Relaxed point defects in GeSi8 (I41/amd)

Each is one defect in a periodic cell, named by the atoms that it adds and removes. Nearby atoms may have rearranged, and its site needn't be the most stable one. Unless it was free, the lattice is the bulk crystal's, which may come from another functional.

One Si vacancy (Ge8Si63), relaxed in r2SCAN:
71
Lattice="0 0 10.9318 0 -11.5941 0 11.5941 -11.5941 21.8636" pbc="T T T"
Si 0 -7.821 0.097
Ge 0 -11.426 0.209
Ge 0 -5.802 1.376
Si 0 -1.938 1.392
Si 1.932 -11.573 4.024
Si 1.912 -7.777 4.034
Si 1.941 -3.866 4.109
Ge 0 -11.592 5.445
Si 0 -7.767 5.424
Si 0 -3.849 5.455
Si 0 -9.647 6.847
Ge 0 -5.815 6.826
Si 0 -1.945 6.851
Si 1.918 -13.508 8.226
Si 1.929 -9.662 8.215
Si 1.937 -5.815 8.23
Si 1.903 -11.567 9.616
Si 1.904 -7.757 9.611
Si 1.937 -3.861 9.562
Si 3.85 -11.603 10.938
Si 3.865 -7.737 10.921
Si 3.865 -3.864 10.922
Si 0 -3.832 10.901
Si 3.861 -13.538 12.295
Si 3.861 -9.665 12.274
Si 3.848 -5.8 12.277
Si 1.891 -9.673 13.538
Si 5.797 -13.557 13.648
Ge 5.797 -17.388 13.667
Si 5.797 -9.647 13.655
Si 1.955 -5.797 13.681
Si 1.938 -1.953 13.663
Ge 5.797 -11.599 15.027
Si 5.797 -7.753 15.044
Si 5.797 -15.44 15.065
Si 7.743 -15.456 16.414
Si 3.828 -11.586 16.392
Si 7.766 -11.586 16.392
Si 3.84 -7.754 16.37
Si 7.754 -7.754 16.37
Si 3.851 -3.861 16.414
Si 7.767 -17.412 17.74
Si 3.827 -5.818 17.74
Si 3.839 -13.517 17.767
Si 7.756 -13.517 17.767
Si 3.846 -9.661 17.758
Si 7.748 -9.661 17.758
Si 9.666 -21.256 19.147
Si 5.797 -13.545 19.092
Si 5.797 -9.649 19.098
Ge 5.797 -5.813 19.106
Si 9.657 -17.409 19.162
Si 9.676 -13.508 19.158
Si 9.69 -19.352 20.542
Si 9.657 -15.455 20.493
Si 5.797 -15.446 20.492
Ge 5.797 -11.605 20.479
Si 9.691 -11.567 20.548
Si 5.797 -7.752 20.497
Si 7.729 -15.459 21.854
Si 7.745 -11.603 21.87
Si 7.729 -7.737 21.853
Si 7.746 -17.394 23.208
Si 7.733 -13.538 23.226
Si 7.733 -9.665 23.206
Si 9.703 -21.267 24.47
Si 9.639 -17.391 24.612
Si 9.656 -13.547 24.595
Si 9.682 -19.371 25.898
Si 9.662 -11.573 25.887
Si 9.653 -15.46 25.972
